Relaxed crystal structures

PrAl22O34 (P1), relaxed in r2SCAN:
{"group": "P1", "cell": {"a": 5.594, "b": 9.688, "c": 11.71, "alpha": 105.61, "beta": 90.4, "gamma": 90}, "sites": [["Pr", "1a", 0.0046, -0.0011, 0.0019], ["Al", "1a", 0.183, 0.5385, 0.3025], ["Al", "1a", 0.1919, 0.8421, 0.7244], ["Al", "1a", 0.194, 0.3483, 0.7373], ["Al", "1a", 0.1903, 0.0411, 0.3117], ["Al", "1a", 0.432, 0.2425, 0.1667], ["Al", "1a", 0.4388, 0.0441, 0.5701], ["Al", "1a", 0.441, 0.1412, 0.8749], ["Al", "1a", 0.438, 0.3437, 0.4699], ["Al", "1a", 0.4359, 0.7903, 0.3043], ["Al", "1a", 0.4419, 0.5957, 0.7371], ["Al", "1a", 0.4396, 0.6906, 0.517], ["Al", "1a", 0.6835, 0.0398, 0.3073], ["Al", "1a", 0.691, 0.3488, 0.7372], ["Al", "1a", 0.6904, 0.845, 0.7288], ["Al", "1a", 0.6866, 0.5378, 0.3013], ["Al", "1a", 0.9399, 0.0953, 0.7296], ["Al", "1a", 0.9346, 0.2923, 0.305], ["Al", "1a", 0.9381, 0.5417, 0.5679], ["Al", "1a", 0.9382, 0.1952, 0.521], ["Al", "1a", 0.9345, 0.7471, 0.1683], ["Al", "1a", 0.9368, 0.8427, 0.4661], ["Al", "1a", 0.9433, 0.6444, 0.8738], ["O", "1a", 0.1744, 0.1465, 0.6202], ["O", "1a", 0.1715, 0.2387, 0.4212], ["O", "1a", 0.1857, 0.0327, 0.8092], ["O", "1a", 0.1841, 0.3484, 0.2316], ["O", "1a", 0.1921, 0.539, 0.812], ["O", "1a", 0.1853, 0.8524, 0.2328], ["O", "1a", 0.2025, 0.6479, 0.6182], ["O", "1a", 0.2016, 0.7391, 0.42], ["O", "1a", 0.3487, 0.1671, 0.0198], ["O", "1a", 0.4336, 0.0976, 0.2326], ["O", "1a", 0.4336, 0.6009, 0.2357], ["O", "1a", 0.4415, 0.7863, 0.8006], ["O", "1a", 0.4402, 0.3964, 0.6324], ["O", "1a", 0.4377, 0.503, 0.4203], ["O", "1a", 0.4404, 0.8833, 0.6192], ["O", "1a", 0.438, 0.9916, 0.4112], ["O", "1a", 0.4444, 0.2864, 0.8111], ["O", "1a", 0.6718, 0.7389, 0.4196], ["O", "1a", 0.6766, 0.6482, 0.6193], ["O", "1a", 0.6851, 0.3469, 0.2265], ["O", "1a", 0.6848, 0.8508, 0.2325], ["O", "1a", 0.6932, 0.5391, 0.8122], ["O", "1a", 0.7019, 0.0364, 0.8173], ["O", "1a", 0.705, 0.1462, 0.6205], ["O", "1a", 0.7035, 0.2387, 0.4194], ["O", "1a", 0.9347, 0.49, 0.4071], ["O", "1a", 0.9373, 0.8963, 0.6282], ["O", "1a", 0.939, 0.383, 0.6198], ["O", "1a", 0.9373, 0.0063, 0.4206], ["O", "1a", 0.9342, 0.5972, 0.2263], ["O", "1a", 0.9433, 0.284, 0.8034], ["O", "1a", 0.9442, 0.795, 0.81], ["O", "1a", 0.9386, 0.0983, 0.2324], ["O", "1a", 0.941, 0.7437, 0.0201]]}

Bi5AlGeO12 (C2), relaxed in r2SCAN:
{"group": "C2", "cell": {"a": 12.47, "b": 5.997, "c": 7.07, "beta": 104.28}, "sites": [["Bi", "2a", 0, 0, 0], ["Bi", "4c", 0.3084, 0.0058, 0.6573], ["Bi", "4c", 0.3261, -0.0027, 0.1506], ["Al", "2b", 0, 0.2448, 0.5], ["Ge", "2b", 0, 0.7714, 0.5], ["O", "4c", -0.0001, 0.0048, 0.6798], ["O", "4c", 0.4993, 0.0101, 0.6789], ["O", "4c", 0.1264, 0.2398, 0.05], ["O", "4c", 0.1284, 0.7668, 0.0547], ["O", "4c", 0.1548, 0.2734, 0.5705], ["O", "4c", 0.1534, 0.741, 0.5674]]}
